Relaxed surfaces of YLa2SiMgN5 (P-1)

Miller indices refer to the conventional cell with roughly a = 5.9 Å, b = 6.8 Å, c = 8.1 Å, alpha = 90.0°, beta = 117.3°, gamma = 73.3°. A slab's termination, or an adsorbate's site, needn't be the most stable one. Unless it was free, the lattice is the bulk crystal's, which may come from another functional.

A (100) slab (12 La, 6 Mg, 30 N, 6 Si and 6 Y atoms), relaxed in r2SCAN+rVV10:
60
Lattice="6.9288 0 0 0.0044 8.146 0 0 0 28.8833" pbc="T T F"
La 5.194 0.519 8.104
La 1.579 0.499 8.157
N 1.463 3.136 8.236
N 5.306 3.196 8.252
N 6.838 6.999 8.488
N 3.451 6.95 8.651
Mg 3.38 3.036 8.776
Si 6.852 3.062 8.969
Y 1.653 5.442 9.277
Y 5.145 5.453 9.291
N 6.818 1.464 9.737
N 3.413 1.196 9.83
Si 3.402 7.658 10.342
N 6.847 4.22 10.393
N 3.426 4.223 10.515
Mg 6.868 7.91 10.822
N 1.877 7.032 10.955
N 4.879 7.138 11.192
La 5.031 2.554 11.267
La 1.684 2.385 11.353
La 3.257 5.685 12.64
La 6.864 5.571 12.72
N 0.081 0.724 12.865
N 3.049 0.797 13.014
Mg 4.997 0.045 13.384
N 1.516 3.839 13.377
N 5.085 3.879 13.498
Si 1.561 0.274 13.76
Y 3.295 2.553 14.442
Y 6.76 2.553 14.442
N 1.526 6.791 14.358
N 5.069 6.461 14.526
Si 5.029 4.832 15.123
N 1.505 1.228 15.385
N 5.074 1.268 15.506
Mg 1.594 5.062 15.499
N 3.541 4.309 15.87
N 6.51 4.383 16.018
La 3.338 7.568 16.243
La 6.66 7.682 16.164
La 4.906 2.722 17.531
La 1.56 2.553 17.616
N 1.716 6.114 17.691
N 4.718 6.221 17.928
Mg 6.656 5.342 18.062
N 3.165 0.884 18.368
N 6.672 0.886 18.49
Si 3.193 5.595 18.541
N 6.702 3.642 19.147
N 3.178 3.91 19.053
Y 1.45 7.8 19.592
Y 4.941 7.811 19.606
Si 6.667 2.045 19.914
Mg 3.21 2.07 20.107
N 3.144 6.302 20.232
N 6.686 6.254 20.395
N 1.285 1.911 20.631
N 5.127 1.971 20.647
La 5.011 4.608 20.727
La 1.396 4.588 20.779

A (102) slab (20 La, 10 Mg, 50 N, 10 Si and 10 Y atoms), relaxed in r2SCAN+rVV10 with the first 22 atoms held:
100
Lattice="6.9288 0 0 -3.2865 16.8642 0 0 0 26.0029" pbc="T T F"
Si 6.842 0.089 11.097
Si 1.741 8.07 12.544
La -1.599 14.878 12.629
La 1.734 14.983 12.64
N 0.237 7.222 12.828
N -0.13 3.201 12.873
Y 1.65 1.522 13.001
Y 5.114 1.522 13.001
N 3.444 3.128 13.038
N 3.226 7.173 13.016
Mg 5.227 8.065 13.013
N 1.78 9.76 12.982
N -1.767 10.149 13.021
Mg 1.715 11.844 12.99
N 3.716 12.736 12.987
N 3.498 16.781 12.965
N 0.143 16.708 13.13
N -0.223 12.687 13.175
La 5.208 4.925 13.363
La 1.612 5.031 13.374
Si -1.728 11.839 13.459
Si 3.386 2.956 14.906
La 5.222 8.311 8.095
N 0.174 0.358 8.168
La 1.787 8.43 8.192
Y -1.648 11.828 8.153
Y 1.869 11.864 8.211
N 3.537 13.419 8.237
Mg 5.215 1.522 8.284
N 0.099 10.018 8.266
N 0.155 13.365 8.326
Mg 1.688 4.983 8.38
N -0.264 6.11 8.355
N 3.67 6.141 8.38
N 3.478 10.1 8.381
N 3.2 0.44 8.558
N 1.671 2.95 8.644
N 5.112 3.506 8.593
La -1.645 15.222 8.642
Si 1.614 1.254 8.651
Si 5.159 5.204 8.697
La 1.972 15.364 8.702
Si 0.113 13.163 10.12
La -0.056 3.226 10.343
La 3.405 3.215 10.292
N -1.401 12.248 10.335
N 5.18 8.371 10.458
Mg 3.59 13.186 10.529
Y -0.003 6.623 10.628
N 1.59 12.226 10.572
Mg 3.399 0.05 10.694
N 1.419 0.933 10.689
N 5.362 0.93 10.674
N 5.181 5.16 10.743
Y 3.461 6.603 10.676
N 1.791 8.295 10.65
N 0.129 14.822 10.66
N 3.555 15.255 10.662
N 1.737 5.042 10.81
La 3.554 10.112 11.002
La -0.05 10.172 11.022
La 0.063 9.737 14.981
La 3.388 9.796 15.001
N -1.724 14.867 15.193
N 1.88 2.112 15.314
N 4.867 2.114 15.329
Mg -0.099 2.994 15.309
N 3.387 4.654 15.341
N -0.116 5.086 15.342
Y 3.481 13.305 15.327
N 1.761 14.749 15.259
N 5.352 7.683 15.431
N -1.778 11.614 15.353
Y 0.017 13.285 15.375
Mg 3.352 6.723 15.473
N 1.762 11.537 15.545
N 1.414 7.661 15.668
La 0.069 16.683 15.66
La 3.537 16.694 15.71
Si -0.1 6.746 15.883
La 4.97 4.545 17.301
Si 1.783 14.705 17.306
N 1.628 0.095 17.359
Si 1.685 1.79 17.352
N 0.1 2.605 17.445
La 1.658 4.686 17.36
N 1.83 16.403 17.41
N 3.464 9.809 17.622
N 0.277 13.798 17.648
N 3.272 13.768 17.623
Mg -1.675 14.925 17.623
Mg 5.013 1.522 17.719
N -0.141 6.544 17.677
N -0.085 9.89 17.737
N 3.126 2.687 17.835
N 3.405 6.49 17.766
Y 5.073 8.045 17.791
La -1.774 11.478 17.81
Y 1.661 8.081 17.85
La 1.72 11.598 17.907

A (001) slab (8 La, 4 Mg, 20 N, 4 Si and 4 Y atoms), relaxed in r2SCAN+rVV10 with the first 15 atoms held:
40
Lattice="5.8686 0 0 1.9427 6.6509 0 0 0 29.729" pbc="T T F"
N 4.813 5.662 12.376
N 4.001 2.404 12.494
Y 1.988 1.138 13.082
Y 2.96 4.463 13.082
N 1.918 6.523 13.67
N 1.107 3.265 13.788
La 6.034 5.377 14.838
La 4.939 1.951 14.891
N 2.424 1.253 15.314
Si 1.993 2.946 15.412
N 3.38 4.087 15.464
Mg 3.163 6.235 15.836
N 6.576 3.362 16.518
N 5.258 0.052 16.717
Mg 4.744 3.829 17.399
N 0.658 0.065 8.105
La 3.147 0.606 8.052
N 1.668 2.762 8.698
Mg 1.948 4.846 8.74
Si 0.53 1.506 9.011
N 4.797 1.945 9.553
N 5.317 5.629 9.692
Mg 2.989 2.69 10.342
N 1.464 0.982 10.724
N 2.621 4.8 10.761
Si 3.969 5.926 10.753
La 5.836 3.57 11.217
La 4.894 0.233 11.38
Si 3.981 0.486 17.839
N 4.586 5.968 17.759
N 3.481 2.158 18.028
La 1.871 4.646 18.344
La 0.989 1.491 18.373
N 5.831 3.472 19.401
N 4.913 0.179 19.464
Y 5.003 5.495 20.017
Y 3.872 2.361 20.226
N 3.04 4.529 20.53
N 2.067 0.817 20.739
La 2.286 6.408 21.517

A (100) slab (20 La, 10 Mg, 50 N, 10 Si and 10 Y atoms), relaxed in r2SCAN+rVV10 with the first 38 atoms held:
100
Lattice="6.9288 0 0 0.0044 8.146 0 0 0 38.6635" pbc="T T F"
N 5.071 6.456 14.538
Si 5.032 4.826 15.162
N 1.501 1.224 15.343
N 5.075 1.26 15.519
Mg 1.589 5.094 15.547
N 3.527 4.3 15.885
N 6.517 4.368 16.066
La 6.671 7.717 16.121
La 3.337 7.625 16.173
La 4.903 2.832 17.6
La 1.57 2.739 17.653
N 1.724 6.088 17.707
N 4.713 6.157 17.888
Mg 6.652 5.363 18.226
N 3.161 1.05 18.254
N 6.735 1.086 18.43
Si 3.209 5.63 18.611
N 3.169 4 19.235
Y 1.481 7.903 19.332
Y 4.945 7.903 19.332
N 6.717 3.66 19.429
Si 6.677 2.029 20.052
N 3.151 6.574 20.234
Mg 3.234 2.297 20.437
N 6.725 6.61 20.409
N 5.173 1.503 20.775
N 1.233 1.572 20.957
La 1.387 4.921 21.011
La 4.983 4.828 21.063
La 6.549 0.035 22.49
La 3.22 8.089 22.543
N 3.369 3.291 22.597
N 6.358 3.36 22.778
Mg 1.368 2.566 23.116
N 4.811 6.4 23.144
N 1.456 6.436 23.32
Si 4.854 2.834 23.501
N 4.815 1.204 24.125
La 5.191 0.512 8.111
La 1.578 0.493 8.163
N 1.462 3.13 8.246
N 5.303 3.192 8.256
N 6.836 6.993 8.497
N 3.448 6.942 8.662
Mg 3.379 3.029 8.785
Si 6.849 3.056 8.974
Y 1.651 5.436 9.285
Y 5.142 5.445 9.298
N 6.813 1.457 9.738
N 3.413 1.188 9.837
N 6.844 4.213 10.399
Si 3.398 7.65 10.354
N 3.426 4.213 10.526
Mg 6.867 7.902 10.822
N 1.874 7.022 10.966
N 4.877 7.13 11.204
La 5.031 2.544 11.279
La 1.681 2.383 11.355
La 6.862 5.557 12.723
La 3.254 5.664 12.652
N 0.075 0.72 12.852
N 3.057 0.794 13.005
Mg 4.999 0.024 13.344
N 1.512 3.836 13.372
N 5.088 3.878 13.525
Si 1.558 0.278 13.738
N 1.526 6.793 14.352
Y 3.295 2.548 14.457
Y 6.76 2.555 14.461
Y 3.126 5.104 24.202
Y 6.59 5.112 24.207
N 1.431 0.867 24.311
Si 1.399 7.382 24.925
N 4.798 3.782 25.138
N 1.445 3.824 25.292
Mg 4.887 7.636 25.319
N 6.829 6.866 25.659
N 2.882 6.94 25.812
La 3.023 2.103 25.94
La 6.631 1.996 26.012
La 1.276 5.277 27.309
La 4.855 5.116 27.385
N 5.009 0.53 27.46
N 1.083 0.638 27.698
Mg 3.023 7.904 27.841
N 6.46 3.447 28.138
Si 6.488 0.01 28.309
N 3.042 3.447 28.264
N 6.473 6.472 28.827
N 3.073 6.203 28.925
Y 1.306 2.223 29.379
Y 4.744 2.215 29.365
Si 3.037 4.604 29.689
Mg 6.506 4.631 29.879
N 6.438 0.717 30.002
N 3.05 0.667 30.166
N 1.495 4.529 30.418
N 4.583 4.468 30.407
La 1.379 7.167 30.501
La 4.695 7.147 30.553
